Relaxed point defects in TlYW2O8 (C2/c)

Each is one defect in a periodic cell, named by the atoms that it adds and removes. Nearby atoms may have rearranged, and its site needn't be the most stable one. Unless it was free, the lattice is the bulk crystal's, which may come from another functional.

N in place of one O atom (NO63Tl8W16Y8, charge +1), loosely relaxed in r2SCAN:
96
Lattice="10.6974 0 -0.1684 1.0602 0 11.4173 4.8186 -10.4684 -5.7928" pbc="T T T"
Tl 14.273 -8.387 -4.524
W 6.775 -10.444 -4.294
O 11.28 -8.835 -3.758
O 8.148 -9.348 -3.142
O 12.669 -6.424 -2.906
N 4.908 -5.636 -2.948
O 5.44 -9.704 -2.599
O 9.582 -6.91 -2.252
O 13.54 -9.625 -1.978
O 8.225 -4.382 -1.882
W 3.241 -5.426 -1.679
O 5.072 -4.78 -1.739
Y 11.836 -8.152 -1.596
Tl 6.605 -7.416 -1.556
Y 6.617 -2.809 -1.56
W 9.729 -5.255 -1.481
O 10.235 -9.67 -1.227
O 14.154 -6.948 -0.916
O 8.852 -1.655 -0.856
O 7.647 -9.718 -0.438
O 11.161 -6.333 -0.37
O 2.472 -4.426 -0.404
O 5.749 -1.14 -0.261
O 10.335 -4.105 -0.006
O 4.937 -9.334 0.11
O 8.39 -5.984 0.207
O 3.025 -0.767 0.293
O 12.458 -8.817 0.55
O 7.071 -3.609 0.574
O 11.129 -0.817 0.918
O 5.773 -6.083 0.983
W 11.69 -5.225 1.149
W 6.31 -10.449 1.246
W 6.315 -0.008 1.235
W 12.635 -10.449 1.339
Tl 9.46 -8.338 1.304
Y 9.511 -2.374 1.279
Y 4.167 -7.623 1.425
W 7.288 -5.222 1.401
Tl 4.15 -3.06 1.433
O 13.209 -6.069 1.565
O 7.836 -0.859 1.648
O 11.849 -3.577 1.927
O 6.465 -8.813 2.054
O 10.599 -5.994 2.343
O 5.241 -0.78 2.448
O 14.017 -9.325 2.493
O 8.674 -4.11 2.513
O 7.867 -6.365 2.905
O 11.304 -9.728 3.025
O 2.539 -1.135 2.979
O 5.979 -4.479 3.128
O 10.106 -1.646 3.427
O 4.804 -6.88 3.58
O 8.718 -9.642 3.82
O 3.391 -4.378 3.897
W 9.268 -5.26 4.003
Tl 12.424 -7.407 4.102
Y 12.391 -2.829 4.062
W 3.891 -0.033 4.141
Y 7.074 -8.07 4.202
Tl 7.087 -2.135 4.184
W 10.242 -0.005 4.237
W 4.896 -5.217 4.358
O 10.773 -4.398 4.418
O 5.427 -9.618 4.57
O 9.415 -6.884 4.824
O 4.029 -1.67 4.942
O 13.546 -9.699 5.193
O 8.188 -4.465 5.219
O 11.606 -1.117 5.375
O 6.254 -6.348 5.616
O 10.821 -9.364 5.716
O 14.256 -5.948 5.84
O 5.5 -4.058 5.813
O 8.897 -0.744 5.92
O 12.93 -3.576 6.172
O 7.701 -8.804 6.328
O 11.66 -6.1 6.608
O 6.307 -0.844 6.719
W 7.002 -5.119 6.904
Y 10.031 -7.633 6.994
W 13.134 -5.165 6.998
Tl 10.037 -3.048 6.967
Y 4.658 -2.366 7.083
O 8.487 -6.029 7.34
O 3.001 -0.855 7.448
O 7.193 -3.476 7.659
O 11.114 -0.746 8.087
O 3.757 -4.108 8.318
O 8.426 -1.108 8.625
O 11.851 -4.502 8.696
O 5.284 -1.695 9.239
W 9.794 -0.006 9.761
Tl 2.288 -2.161 9.979
W 5.413 -0.035 10.028

N in place of one O atom (NO63Tl8W16Y8, charge +3), loosely relaxed in r2SCAN:
96
Lattice="10.6974 0 -0.1684 1.0602 0 11.4173 4.8186 -10.4684 -5.7928" pbc="T T T"
W 11.065 -10.463 -4.593
Tl 14.265 -8.461 -4.564
W 6.715 -10.439 -4.326
O 11.181 -8.814 -3.786
O 8.079 -9.311 -3.151
O 12.608 -6.488 -2.84
O 5.404 -9.685 -2.615
N 5.047 -5.481 -2.275
O 9.567 -6.928 -2.241
O 13.503 -9.593 -1.994
O 8.265 -4.401 -1.91
Y 11.714 -8.226 -1.591
Tl 6.561 -7.542 -1.606
W 3.113 -5.521 -1.598
W 9.752 -5.271 -1.459
Y 6.747 -2.772 -1.528
O 5.053 -4.58 -1.364
O 10.198 -9.764 -1.23
O 8.825 -1.656 -0.891
O 3.526 -6.968 -0.665
O 7.595 -9.646 -0.498
O 11.172 -6.363 -0.355
O 2.379 -4.463 -0.284
O 5.708 -1.146 -0.289
O 10.325 -4.124 0.034
O 4.94 -9.316 0.077
O 8.392 -6.005 0.196
O 2.972 -0.753 0.261
O 12.345 -8.86 0.525
O 7.209 -3.571 0.61
O 11.078 -0.831 0.891
O 5.778 -6.017 0.954
W 11.801 -5.198 1.092
W 6.295 -10.425 1.212
Tl 9.448 -8.385 1.301
Y 9.42 -2.364 1.259
W 7.318 -5.225 1.402
Tl 4.169 -3.043 1.398
Y 4.27 -7.643 1.466
O 13.224 -6.132 1.597
O 7.779 -0.817 1.63
O 6.42 -8.774 2.022
O 11.923 -3.628 1.974
O 10.628 -5.999 2.358
O 5.168 -0.759 2.418
O 13.985 -9.319 2.465
O 8.705 -4.111 2.553
O 7.896 -6.365 2.889
O 2.5 -1.124 2.942
O 11.28 -9.779 2.986
O 6.001 -4.485 3.124
O 10.036 -1.614 3.394
O 4.852 -6.898 3.599
O 8.696 -9.597 3.79
W 9.513 -5.344 3.804
W 14.587 -10.461 3.929
O 3.408 -4.401 3.929
Tl 12.481 -7.467 4.08
Y 12.49 -2.808 4.094
Tl 7.065 -2.059 4.119
W 3.828 -0.041 4.1
Y 7.04 -8.057 4.187
W 10.187 -0.003 4.222
W 4.929 -5.221 4.352
O 10.842 -4.361 4.431
O 5.4 -9.615 4.547
O 9.451 -6.823 4.85
O 3.908 -1.67 4.93
O 13.514 -9.704 5.161
O 8.324 -4.381 5.192
O 11.585 -1.115 5.362
O 6.291 -6.3 5.592
O 10.774 -9.36 5.682
O 5.537 -4.041 5.803
O 14.271 -5.982 5.866
O 8.892 -0.724 5.886
O 7.628 -8.808 6.297
O 13.037 -3.562 6.279
W 7.278 -4.942 6.541
O 11.664 -6.061 6.603
O 6.305 -0.934 6.689
Y 10.054 -7.646 6.985
W 13.161 -5.203 7.02
Tl 10.158 -2.966 6.987
Y 4.613 -2.381 7.087
W 7.775 -0.002 7.101
O 8.327 -6.123 7.359
O 3.004 -0.793 7.403
O 7.152 -3.576 7.728
O 11.118 -0.726 8.071
O 4 -4.288 8.314
O 8.437 -1.119 8.581
O 11.943 -4.536 8.758
O 5.155 -1.69 9.222
Tl 2.246 -2.097 9.991
W 5.361 -0.045 9.994

N in place of one O atom (NO63Tl8W16Y8, atomic moments summing to 0.7 μB), loosely relaxed in r2SCAN:
96
Lattice="10.6974 0 -0.1684 1.0602 0 11.4173 4.8186 -10.4684 -5.7928" pbc="T T T"
W 11.153 -10.453 -4.566
Tl 14.365 -8.199 -4.437
W 6.781 -10.454 -4.306
O 11.303 -8.816 -3.761
O 8.157 -9.34 -3.169
N 4.728 -5.936 -3.228
O 12.705 -6.373 -2.892
O 5.447 -9.701 -2.619
O 9.581 -6.889 -2.285
O 13.561 -9.608 -1.988
O 8.209 -4.393 -1.898
Y 11.891 -8.092 -1.61
Tl 6.588 -7.351 -1.57
W 3.385 -5.277 -1.584
W 9.726 -5.248 -1.485
Y 6.571 -2.849 -1.517
O 10.248 -9.627 -1.254
O 4.896 -4.398 -1.172
O 8.888 -1.645 -0.86
O 3.508 -6.898 -0.752
O 7.659 -9.708 -0.461
O 2.305 -4.471 -0.364
O 11.098 -6.359 -0.349
O 5.754 -1.129 -0.267
O 10.307 -4.103 0
O 4.951 -9.343 0.092
O 8.393 -5.994 0.194
O 3.042 -0.759 0.278
O 12.479 -8.834 0.53
O 7.154 -3.588 0.607
O 11.151 -0.854 0.911
O 5.804 -6.087 0.995
W 11.7 -5.212 1.132
W 6.327 -10.454 1.226
Tl 9.502 -8.309 1.274
Tl 4.146 -3.088 1.339
Y 9.496 -2.38 1.275
Y 4.16 -7.622 1.374
W 7.316 -5.225 1.409
O 13.2 -6.088 1.562
O 7.843 -0.851 1.643
O 11.848 -3.58 1.941
O 6.481 -8.816 2.029
O 10.611 -5.984 2.342
O 5.254 -0.759 2.435
O 14.032 -9.343 2.467
O 8.696 -4.109 2.534
O 7.901 -6.365 2.899
O 11.329 -9.718 3.006
O 2.543 -1.124 2.981
O 5.984 -4.475 3.086
O 10.099 -1.643 3.415
O 4.755 -6.879 3.51
O 8.743 -9.622 3.806
O 3.394 -4.384 3.89
W 9.301 -5.252 4.019
Tl 12.443 -7.387 4.081
Y 12.446 -2.841 4.08
W 3.912 -0.012 4.12
Y 7.092 -8.093 4.162
Tl 7.081 -2.159 4.163
W 10.252 -0.008 4.22
W 4.907 -5.236 4.307
O 10.807 -4.383 4.44
O 5.433 -9.611 4.542
O 9.457 -6.884 4.824
O 4.065 -1.65 4.923
O 13.548 -9.697 5.18
O 8.224 -4.464 5.223
O 6.286 -6.369 5.448
O 11.625 -1.126 5.357
O 10.839 -9.347 5.71
O 14.283 -5.985 5.838
O 5.503 -4.089 5.777
O 8.92 -0.759 5.904
O 13.039 -3.577 6.223
O 7.669 -8.822 6.306
O 11.686 -6.075 6.616
O 6.338 -0.883 6.711
W 6.919 -5.217 6.893
Y 10.053 -7.621 6.981
W 13.19 -5.206 7.038
Tl 10.05 -3.075 6.972
Y 4.657 -2.392 7.067
W 7.839 0.001 7.121
O 8.42 -6.116 7.323
O 3.022 -0.846 7.428
O 7.016 -3.616 7.769
O 11.133 -0.755 8.066
O 3.83 -4.092 8.362
O 8.427 -1.132 8.618
O 11.854 -4.475 8.71
O 5.274 -1.655 9.211
W 9.799 -0.005 9.759
Tl 2.284 -2.178 9.971
W 5.435 -0.02 10.012

N in place of one O atom (NO63Tl8W16Y8, charge +2, atomic moments summing to 0.7 μB), loosely relaxed in r2SCAN:
96
Lattice="10.6974 0 -0.1684 1.0602 0 11.4173 4.8186 -10.4684 -5.7928" pbc="T T T"
Tl 14.272 -8.413 -4.536
W 6.74 -10.448 -4.315
O 11.206 -8.835 -3.766
O 8.119 -9.35 -3.149
O 12.67 -6.45 -2.856
N 4.923 -5.506 -2.889
O 5.415 -9.709 -2.613
O 9.593 -6.932 -2.23
O 13.518 -9.593 -1.984
O 8.242 -4.407 -1.88
O 5.072 -4.682 -1.785
W 3.214 -5.457 -1.652
Y 11.745 -8.192 -1.599
Tl 6.606 -7.477 -1.514
W 9.744 -5.268 -1.458
Y 6.68 -2.796 -1.544
O 10.213 -9.74 -1.232
O 8.82 -1.661 -0.874
O 3.635 -6.911 -0.723
O 7.623 -9.707 -0.458
O 2.433 -4.457 -0.373
O 11.167 -6.354 -0.349
O 5.725 -1.146 -0.28
O 10.341 -4.118 0.02
O 4.927 -9.334 0.095
O 8.401 -5.992 0.225
O 2.994 -0.764 0.271
O 12.412 -8.831 0.523
O 7.14 -3.59 0.598
O 11.1 -0.835 0.9
O 5.784 -6.039 1.003
W 6.284 -10.44 1.229
W 11.726 -5.233 1.151
W 6.273 -0.017 1.216
W 12.609 -10.449 1.323
Tl 9.448 -8.364 1.314
Y 9.458 -2.368 1.268
Y 4.231 -7.635 1.449
W 7.314 -5.215 1.419
Tl 4.153 -3.075 1.415
O 13.22 -6.109 1.57
O 7.804 -0.842 1.643
O 11.91 -3.609 1.943
O 6.42 -8.791 2.036
O 10.611 -5.985 2.381
O 5.204 -0.796 2.428
O 13.994 -9.317 2.484
O 8.694 -4.107 2.544
O 7.903 -6.372 2.918
O 11.287 -9.739 3.007
O 2.515 -1.138 2.953
O 6.007 -4.488 3.165
O 10.051 -1.632 3.411
O 4.833 -6.892 3.601
O 8.702 -9.608 3.802
W 9.378 -5.294 3.946
O 3.407 -4.4 3.921
Tl 12.46 -7.433 4.106
Y 12.453 -2.82 4.073
W 3.848 -0.05 4.12
Y 7.037 -8.069 4.203
Tl 7.083 -2.089 4.156
W 10.207 -0.003 4.225
W 4.916 -5.229 4.379
O 10.814 -4.377 4.43
O 5.404 -9.621 4.56
O 9.462 -6.849 4.87
O 3.944 -1.694 4.927
O 13.523 -9.702 5.184
O 8.244 -4.452 5.22
O 11.588 -1.12 5.367
O 6.264 -6.328 5.621
O 10.795 -9.371 5.702
O 5.519 -4.045 5.844
O 14.27 -5.948 5.87
O 8.882 -0.738 5.905
O 12.948 -3.57 6.206
O 7.656 -8.813 6.312
O 11.67 -6.094 6.633
W 7.165 -5.003 6.721
O 6.293 -0.87 6.706
Y 10.075 -7.665 7.011
W 13.146 -5.164 7.019
Tl 10.118 -2.985 6.975
Y 4.608 -2.35 7.08
O 8.408 -6.095 7.357
O 2.986 -0.82 7.436
O 7.263 -3.467 7.664
O 11.101 -0.739 8.079
O 3.812 -4.14 8.315
O 8.42 -1.104 8.607
O 11.883 -4.523 8.73
O 5.217 -1.681 9.219
W 9.768 0 9.746
Tl 2.273 -2.152 9.991
W 5.38 -0.034 10.008
